Relaxed structures: Pbcn Mo2C(010) on Fm-3m NiSi2(110)

4 cells of Mo2C(010) on 5 of NiSi2(110), with [001] along [001]; the film is strained by +3.2% and +0.6% in the plane and −1.8% along its normal. The learned potential PET-MAD placed the film on the substrate, for up to three pairs of terminations. DFT then relaxed up to 6 Å on each side of the interface, with the rest of the substrate held and the rest of the film rigid, and the same atoms of each slab alone.

The interface (32 C, 64 Mo, 35 Ni and 70 Si atoms), relaxed in r2SCAN+rVV10:
201
Lattice="0 5.3745 0 -19.0019 0 0 0 0 38.4" pbc="T T F"
Si -17.098 1.429 7.33
Si -13.297 1.429 7.33
Si -9.497 1.429 7.33
Si -5.696 1.429 7.33
Si -1.896 1.429 7.33
Si -17.097 3.952 7.328
Si -13.296 3.952 7.328
Si -9.496 3.952 7.328
Si -5.696 3.952 7.328
Si -1.895 3.952 7.328
Ni -18.999 0.004 7.439
Ni -15.198 0.004 7.439
Ni -11.398 0.004 7.439
Ni -7.597 0.004 7.439
Ni -3.797 0.004 7.439
Si -18.999 1.353 9.227
Si -15.199 1.353 9.227
Si -11.399 1.353 9.227
Si -7.598 1.353 9.227
Si -3.798 1.353 9.227
Si -15.2 4.027 9.225
Si -11.4 4.027 9.225
Si -7.599 4.027 9.225
Si -3.799 4.027 9.225
Si 0.002 4.027 9.225
Ni -17.1 2.69 9.378
Ni -13.3 2.69 9.378
Ni -9.499 2.69 9.378
Ni -5.699 2.69 9.378
Ni -1.899 2.69 9.378
Ni -15.202 0.001 11.17
Ni -11.401 0.001 11.17
Ni -7.601 0.001 11.17
Ni -3.801 0.001 11.17
Ni 0 0.001 11.17
Si -17.101 1.33 11.176
Si -13.301 1.33 11.176
Si -9.5 1.33 11.176
Si -5.7 1.33 11.176
Si -1.899 1.33 11.176
Si -17.102 4.046 11.178
Si -13.302 4.046 11.178
Si -9.501 4.046 11.178
Si -5.701 4.046 11.178
Si -1.9 4.046 11.178
Si -15.201 1.344 13.055
Si -11.401 1.344 13.055
Si -7.601 1.344 13.055
Si -3.8 1.344 13.055
Si 0 1.344 13.055
Ni -17.102 2.687 13.055
Ni -13.301 2.687 13.055
Ni -9.501 2.687 13.055
Ni -5.701 2.687 13.055
Ni -1.9 2.687 13.055
Si -15.201 4.031 13.055
Si -11.401 4.031 13.055
Si -7.601 4.031 13.055
Si -3.8 4.031 13.055
Si 0 4.031 13.055
Ni -18.995 0.024 14.922
Si -13.284 1.302 14.936
Si -9.498 1.311 14.948
Ni -11.387 5.336 14.924
Ni -15.198 5.369 14.885
Ni -7.596 5.352 14.939
Ni -3.813 0.043 14.986
Si -17.096 1.355 14.954
Si -5.711 1.38 14.989
Si -1.901 1.388 14.983
Si -17.113 4.045 14.96
Si -13.292 4.002 14.968
Si -9.489 3.987 14.982
Si -5.674 4.029 14.998
Si -1.912 4.074 14.974
Si -15.206 1.337 16.793
Si -0.02 1.41 16.835
Ni -13.288 2.604 16.807
Ni -9.502 2.59 16.829
Ni -17.093 2.715 16.818
Ni -1.913 2.776 16.826
Si -11.4 3.92 16.834
Si -15.167 3.971 16.764
Si -11.41 1.264 16.866
Si -7.571 1.3 16.885
Ni -5.711 2.723 16.885
Si -7.629 4.01 16.892
Si -0.017 4.117 16.892
Si -3.779 1.358 16.999
Si -3.762 4.165 17.047
Ni -15.205 5.317 18.498
Ni -11.445 5.221 18.61
Ni -0.022 0.148 18.694
Si -17.055 1.34 18.72
Si -1.878 1.573 18.73
Ni -7.531 5.317 18.714
Si -9.549 1.231 18.808
Si -13.332 1.255 18.845
Si -5.617 1.573 18.846
Si -13.383 3.943 18.773
Si -9.464 3.946 18.797
Si -17.189 4.064 18.835
Si -5.498 4.002 18.932
Ni -3.793 0.165 19.09
Si -1.067 3.665 19.645
C -2.794 4.175 20.52
C -7.567 4.208 20.61
C -12.228 4.272 20.573
Mo -18.173 2.346 20.735
Mo -8.784 2.539 20.831
Mo -3.996 2.515 20.775
C -16.956 4.043 20.753
Mo -15.74 0.346 20.903
Mo -6.225 0.395 20.901
Mo -1.562 0.443 20.899
Mo -13.505 2.629 20.932
Mo -11.029 0.555 20.951
C -7.5 1.476 22.143
Mo -6.288 3.227 22.124
Mo -11.017 3.327 22.124
Mo -18.243 5.009 22.149
Mo -3.969 5.055 22.142
C -16.99 1.38 22.173
C -12.267 1.548 22.195
C -2.801 1.489 22.178
Mo -15.763 3.147 22.201
Mo -1.587 3.257 22.226
Mo -13.503 5.141 22.191
Mo -8.731 5.125 22.189
Mo -1.635 0.54 23.738
Mo -18.186 2.357 23.69
Mo -8.647 2.405 23.72
Mo -3.921 2.423 23.709
C -14.628 4.169 23.708
C -9.887 4.172 23.684
C -5.15 4.169 23.663
C -0.376 4.151 23.694
Mo -15.881 0.537 23.782
Mo -6.375 0.548 23.754
Mo -11.134 0.565 23.779
Mo -13.365 2.427 23.787
Mo -15.861 3.235 25.141
Mo -6.359 3.244 25.122
Mo -1.61 3.229 25.146
Mo -11.095 3.253 25.14
Mo -18.171 5.078 25.126
Mo -8.66 5.099 25.14
Mo -3.923 5.092 25.13
C -14.634 1.486 25.175
C -9.874 1.486 25.161
C -5.132 1.482 25.159
C -0.381 1.465 25.159
Mo -13.422 5.102 25.153
Mo -15.797 0.543 26.695
Mo -11.046 0.543 26.695
Mo -6.296 0.543 26.695
Mo -1.545 0.543 26.695
Mo -18.232 2.419 26.695
Mo -13.482 2.419 26.695
Mo -8.731 2.419 26.695
Mo -3.981 2.419 26.695
C -17.015 4.169 26.671
C -12.265 4.169 26.671
C -7.514 4.169 26.671
C -2.764 4.169 26.671
C -17.016 1.479 28.108
C -12.266 1.479 28.108
C -7.515 1.479 28.108
C -2.765 1.479 28.108
Mo -15.794 3.258 28.116
Mo -11.043 3.258 28.116
Mo -6.293 3.258 28.116
Mo -1.542 3.258 28.116
Mo -18.238 5.074 28.115
Mo -13.488 5.074 28.115
Mo -8.737 5.074 28.115
Mo -3.987 5.074 28.115
Mo -15.927 0.547 29.674
Mo -11.176 0.547 29.674
Mo -6.426 0.547 29.674
Mo -1.675 0.547 29.674
Mo -18.107 2.413 29.674
Mo -13.357 2.413 29.674
Mo -8.606 2.413 29.674
Mo -3.856 2.413 29.674
C -14.643 4.166 29.695
C -9.892 4.166 29.695
C -5.142 4.166 29.695
C -0.391 4.166 29.695
Mo -15.886 3.055 30.851
Mo -11.136 3.055 30.851
Mo -6.385 3.055 30.851
Mo -1.635 3.055 30.851
Mo -18.148 5.274 30.851
Mo -13.398 5.274 30.851
Mo -8.648 5.274 30.851
Mo -3.897 5.274 30.851
C -14.636 1.48 31.152
C -9.886 1.48 31.152
C -5.135 1.48 31.152
C -0.385 1.48 31.152

The strained slab of Pbcn Mo2C(010) alone (32 C and 64 Mo atoms), relaxed in r2SCAN+rVV10:
96
Lattice="0 5.3745 0 -19.0019 0 0 0 0 24" pbc="T T F"
C -17.022 4.211 6.778
C -12.271 4.211 6.778
C -7.521 4.211 6.778
C -2.77 4.211 6.778
Mo -15.76 0.416 7.054
Mo -11.009 0.416 7.054
Mo -6.259 0.416 7.054
Mo -1.508 0.416 7.054
Mo -18.284 2.631 7.054
Mo -13.533 2.631 7.054
Mo -8.783 2.631 7.054
Mo -4.032 2.631 7.054
C -17.022 1.523 8.196
C -12.271 1.523 8.196
C -7.521 1.523 8.196
C -2.77 1.523 8.196
Mo -15.733 3.275 8.21
Mo -10.983 3.275 8.21
Mo -6.232 3.275 8.21
Mo -1.482 3.275 8.21
Mo -18.31 5.146 8.21
Mo -13.56 5.146 8.21
Mo -8.809 5.146 8.21
Mo -4.059 5.146 8.21
Mo -15.908 0.641 9.811
Mo -11.158 0.641 9.811
Mo -6.407 0.641 9.811
Mo -1.657 0.641 9.811
Mo -18.136 2.406 9.811
Mo -13.385 2.406 9.811
Mo -8.635 2.406 9.811
Mo -3.884 2.406 9.811
C -14.646 4.211 9.768
C -9.896 4.211 9.768
C -5.146 4.211 9.768
C -0.395 4.211 9.768
C -14.646 1.524 11.237
C -9.896 1.524 11.237
C -5.145 1.524 11.237
C -0.395 1.524 11.237
Mo -15.856 3.286 11.223
Mo -11.106 3.286 11.223
Mo -6.355 3.286 11.222
Mo -1.605 3.286 11.223
Mo -18.188 5.136 11.222
Mo -13.437 5.136 11.222
Mo -8.687 5.136 11.222
Mo -3.936 5.136 11.222
C -17.022 4.211 12.748
C -12.272 4.211 12.748
C -7.521 4.211 12.748
C -2.771 4.211 12.748
Mo -15.804 0.585 12.772
Mo -11.053 0.585 12.772
Mo -6.303 0.585 12.772
Mo -1.552 0.585 12.772
Mo -18.239 2.462 12.772
Mo -13.489 2.462 12.772
Mo -8.738 2.462 12.772
Mo -3.988 2.462 12.772
C -17.023 1.522 14.185
C -12.273 1.522 14.185
C -7.522 1.522 14.185
C -2.772 1.522 14.185
Mo -15.801 3.3 14.194
Mo -11.05 3.3 14.194
Mo -6.3 3.3 14.194
Mo -1.549 3.3 14.194
Mo -18.245 5.117 14.193
Mo -13.495 5.117 14.193
Mo -8.744 5.117 14.193
Mo -3.994 5.117 14.193
Mo -15.934 0.589 15.751
Mo -11.183 0.589 15.751
Mo -6.433 0.589 15.751
Mo -1.682 0.589 15.751
Mo -18.114 2.456 15.751
Mo -13.364 2.456 15.751
Mo -8.613 2.456 15.751
Mo -3.863 2.456 15.751
C -14.65 4.208 15.772
C -9.899 4.208 15.772
C -5.149 4.208 15.772
C -0.398 4.208 15.772
Mo -15.893 3.097 16.929
Mo -11.143 3.097 16.929
Mo -6.392 3.097 16.929
Mo -1.642 3.097 16.929
Mo -18.155 5.316 16.929
Mo -13.405 5.316 16.929
Mo -8.655 5.316 16.929
Mo -3.904 5.316 16.929
C -14.643 1.523 17.229
C -9.893 1.523 17.229
C -5.142 1.523 17.229
C -0.392 1.523 17.229

The interface (32 C, 64 Mo, 35 Ni and 70 Si atoms), relaxed in r2SCAN+rVV10:
201
Lattice="0 5.3745 0 -19.0019 0 0 0 0 38.4" pbc="T T F"
Si -17.098 1.429 7.308
Si -13.297 1.429 7.308
Si -9.497 1.429 7.308
Si -5.696 1.429 7.308
Si -1.896 1.429 7.308
Si -17.097 3.952 7.306
Si -13.296 3.952 7.306
Si -9.496 3.952 7.306
Si -5.696 3.952 7.306
Si -1.895 3.952 7.306
Ni -18.999 0.004 7.417
Ni -15.198 0.004 7.417
Ni -11.398 0.004 7.417
Ni -7.597 0.004 7.417
Ni -3.797 0.004 7.417
Si -18.999 1.353 9.205
Si -15.199 1.353 9.205
Si -11.399 1.353 9.205
Si -7.598 1.353 9.205
Si -3.798 1.353 9.205
Si -15.2 4.027 9.203
Si -11.4 4.027 9.203
Si -7.599 4.027 9.203
Si -3.799 4.027 9.203
Si 0.002 4.027 9.203
Ni -17.1 2.69 9.356
Ni -13.3 2.69 9.356
Ni -9.499 2.69 9.356
Ni -5.699 2.69 9.356
Ni -1.899 2.69 9.356
Ni -15.202 0.001 11.148
Ni -11.401 0.001 11.148
Ni -7.601 0.001 11.148
Ni -3.801 0.001 11.148
Ni 0 0.001 11.148
Si -17.101 1.33 11.154
Si -13.301 1.33 11.154
Si -9.5 1.33 11.154
Si -5.7 1.33 11.154
Si -1.899 1.33 11.154
Si -17.102 4.046 11.156
Si -13.302 4.046 11.156
Si -9.501 4.046 11.156
Si -5.701 4.046 11.156
Si -1.9 4.046 11.156
Si -15.201 1.344 13.033
Si -11.401 1.344 13.033
Si -7.601 1.344 13.033
Si -3.8 1.344 13.033
Si 0 1.344 13.033
Ni -17.102 2.687 13.033
Ni -13.301 2.687 13.033
Ni -9.501 2.687 13.033
Ni -5.701 2.687 13.033
Ni -1.9 2.687 13.033
Si -15.201 4.031 13.033
Si -11.401 4.031 13.033
Si -7.601 4.031 13.033
Si -3.8 4.031 13.033
Si 0 4.031 13.033
Ni -7.595 0.031 14.943
Ni -3.823 0.025 14.914
Si -17.111 1.319 14.91
Si -13.295 1.323 14.924
Si -1.913 1.338 14.918
Si -17.09 4.01 14.935
Si -5.71 4.047 14.921
Si -1.902 4.076 14.861
Ni -18.988 5.368 14.884
Ni -15.193 5.355 14.906
Ni -11.393 5.366 14.942
Si -9.494 1.369 14.968
Si -5.683 1.406 15
Si -13.293 3.995 14.974
Si -9.492 4.029 14.969
Ni -1.909 2.749 16.647
Si -0.081 1.326 16.826
Ni -17.109 2.626 16.759
Ni -13.324 2.618 16.815
Ni -9.481 2.708 16.847
Ni -5.661 2.791 16.847
Si -15.219 3.938 16.808
Si -18.981 4.006 16.796
Si -15.23 1.244 16.86
Si -11.398 1.307 16.903
Si -7.544 1.399 16.899
Si -3.757 1.409 16.924
Si -11.426 3.996 16.905
Si -7.585 4.127 16.923
Si -3.742 4.171 16.874
Si -1.866 4.012 18.465
Si -13.44 1.146 18.634
Si -17.125 1.161 18.581
Si -5.521 4.271 18.588
Si -9.548 1.3 18.729
Ni -15.296 5.173 18.658
Ni -11.456 5.344 18.747
Ni -0.02 5.344 18.652
Ni -7.464 0.146 18.808
Ni -3.626 0.164 18.87
Si -17.313 3.725 18.893
Si -9.308 3.931 18.908
Si -13.353 3.819 18.969
Si -5.692 1.743 19.075
Si -1.389 1.433 19.654
C -16.524 0.402 20.593
C -11.971 0.261 20.723
C -2.614 0.293 20.688
Mo -8.325 2.07 20.742
C -7.295 0.237 20.812
Mo -17.909 1.972 20.753
Mo -12.999 2.104 20.84
Mo -3.714 2.08 20.82
Mo -11.02 3.817 20.833
Mo -6.33 3.756 20.793
Mo -1.495 3.79 20.815
Mo -15.614 3.939 20.872
Mo -17.904 4.742 22.142
C -9.647 2.93 22.176
C -14.356 2.959 22.229
C -4.947 2.992 22.212
C -0.111 2.994 22.2
Mo -3.723 4.765 22.215
Mo -15.575 1.242 22.27
Mo -10.829 1.16 22.287
Mo -6.119 1.173 22.305
Mo -1.344 1.2 22.263
Mo -8.488 4.718 22.304
Mo -13.19 4.751 22.3
C -14.4 0.286 23.748
C -4.888 0.277 23.741
C -0.103 0.276 23.68
Mo -17.935 2.033 23.696
Mo -13.179 2.028 23.722
Mo -8.441 2.022 23.688
Mo -3.69 2.027 23.687
Mo -15.613 3.926 23.715
Mo -10.865 3.88 23.703
Mo -6.105 3.893 23.719
Mo -1.311 3.895 23.719
C -9.647 0.267 23.771
Mo -15.589 1.206 25.209
Mo -10.828 1.201 25.216
Mo -6.077 1.2 25.221
Mo -1.33 1.192 25.192
C -16.783 2.967 25.225
C -12.02 2.967 25.24
C -7.273 2.955 25.233
C -2.513 2.959 25.219
Mo -17.957 4.735 25.182
Mo -13.217 4.722 25.227
Mo -8.467 4.717 25.223
Mo -3.7 4.726 25.189
C -16.771 0.276 26.69
C -12.021 0.276 26.69
C -7.27 0.276 26.69
C -2.52 0.276 26.69
Mo -17.975 2.027 26.686
Mo -13.225 2.027 26.686
Mo -8.474 2.027 26.686
Mo -3.724 2.027 26.686
Mo -15.566 3.899 26.689
Mo -10.816 3.899 26.689
Mo -6.066 3.899 26.689
Mo -1.315 3.899 26.689
Mo -15.605 1.206 28.205
Mo -10.854 1.206 28.205
Mo -6.104 1.206 28.205
Mo -1.353 1.206 28.205
C -14.397 2.96 28.166
C -9.646 2.96 28.166
C -4.896 2.96 28.166
C -0.145 2.96 28.166
Mo -17.941 4.715 28.202
Mo -13.191 4.715 28.202
Mo -8.44 4.715 28.202
Mo -3.69 4.715 28.202
Mo -17.943 2.013 29.623
Mo -13.192 2.013 29.623
Mo -8.442 2.013 29.623
Mo -3.691 2.013 29.623
Mo -15.595 3.9 29.629
Mo -10.845 3.9 29.629
Mo -6.095 3.9 29.629
Mo -1.344 3.9 29.629
C -14.397 0.272 29.709
C -9.647 0.272 29.709
C -4.896 0.272 29.709
C -0.146 0.272 29.709
Mo -15.826 1.197 30.969
Mo -11.076 1.197 30.969
Mo -6.325 1.197 30.969
Mo -1.575 1.197 30.969
Mo -17.725 4.717 30.97
Mo -12.974 4.717 30.97
Mo -8.224 4.717 30.97
Mo -3.473 4.717 30.97
C -16.774 2.958 31.172
C -12.023 2.958 31.172
C -7.273 2.958 31.172
C -2.522 2.958 31.172

The strained slab of Pbcn Mo2C(010) alone (32 C and 64 Mo atoms), relaxed in r2SCAN+rVV10:
96
Lattice="0 5.3745 0 -19.0019 0 0 0 0 24" pbc="T T F"
C -16.617 0.46 6.72
C -11.866 0.461 6.719
C -7.117 0.46 6.718
C -2.366 0.46 6.718
Mo -17.517 2.24 6.907
Mo -12.766 2.24 6.907
Mo -8.015 2.239 6.907
Mo -3.265 2.24 6.907
Mo -15.717 4.055 6.906
Mo -10.967 4.055 6.905
Mo -6.216 4.055 6.906
Mo -1.466 4.055 6.906
C -18.993 3.148 8.172
C -14.242 3.148 8.172
C -9.492 3.148 8.172
C -4.741 3.148 8.172
Mo -15.467 1.417 8.32
Mo -10.717 1.418 8.32
Mo -5.966 1.417 8.32
Mo -1.216 1.417 8.319
Mo -17.766 4.877 8.322
Mo -13.015 4.877 8.321
Mo -8.265 4.877 8.321
Mo -3.515 4.878 8.321
Mo -17.789 2.216 9.734
Mo -13.038 2.216 9.734
Mo -8.288 2.216 9.735
Mo -3.538 2.216 9.735
Mo -15.445 4.08 9.734
Mo -10.694 4.08 9.734
Mo -5.944 4.08 9.734
Mo -1.194 4.08 9.734
C -18.992 0.461 9.758
C -14.241 0.461 9.758
C -9.491 0.461 9.758
C -4.741 0.461 9.758
Mo -15.421 1.388 11.249
Mo -10.67 1.388 11.25
Mo -5.92 1.388 11.249
Mo -1.169 1.388 11.25
Mo -17.814 4.907 11.249
Mo -13.063 4.907 11.25
Mo -8.313 4.907 11.25
Mo -3.562 4.907 11.25
C -16.616 3.148 11.262
C -11.866 3.148 11.262
C -7.115 3.148 11.262
C -2.365 3.148 11.262
C -16.618 0.461 12.729
C -11.867 0.461 12.729
C -7.117 0.461 12.729
C -2.366 0.461 12.729
Mo -17.822 2.212 12.725
Mo -13.071 2.212 12.725
Mo -8.321 2.212 12.725
Mo -3.57 2.212 12.725
Mo -15.413 4.084 12.727
Mo -10.662 4.084 12.727
Mo -5.912 4.084 12.727
Mo -1.161 4.084 12.727
Mo -15.451 1.392 14.243
Mo -10.701 1.392 14.243
Mo -5.95 1.392 14.243
Mo -1.2 1.392 14.243
C -18.994 3.145 14.204
C -14.243 3.145 14.204
C -9.493 3.145 14.204
C -4.742 3.145 14.204
Mo -17.788 4.9 14.24
Mo -13.037 4.9 14.24
Mo -8.287 4.9 14.24
Mo -3.536 4.9 14.24
C -18.994 0.457 15.747
C -14.244 0.457 15.747
C -9.493 0.457 15.747
C -4.743 0.457 15.747
Mo -17.789 2.198 15.661
Mo -13.039 2.198 15.661
Mo -8.288 2.198 15.661
Mo -3.538 2.198 15.661
Mo -15.442 4.085 15.667
Mo -10.691 4.085 15.667
Mo -5.941 4.085 15.667
Mo -1.19 4.085 15.667
Mo -15.673 1.382 17.008
Mo -10.922 1.382 17.008
Mo -6.172 1.382 17.008
Mo -1.421 1.382 17.008
Mo -17.571 4.902 17.009
Mo -12.821 4.902 17.009
Mo -8.07 4.902 17.009
Mo -3.32 4.902 17.009
C -16.62 3.143 17.21
C -11.87 3.143 17.21
C -7.119 3.143 17.21
C -2.369 3.143 17.21
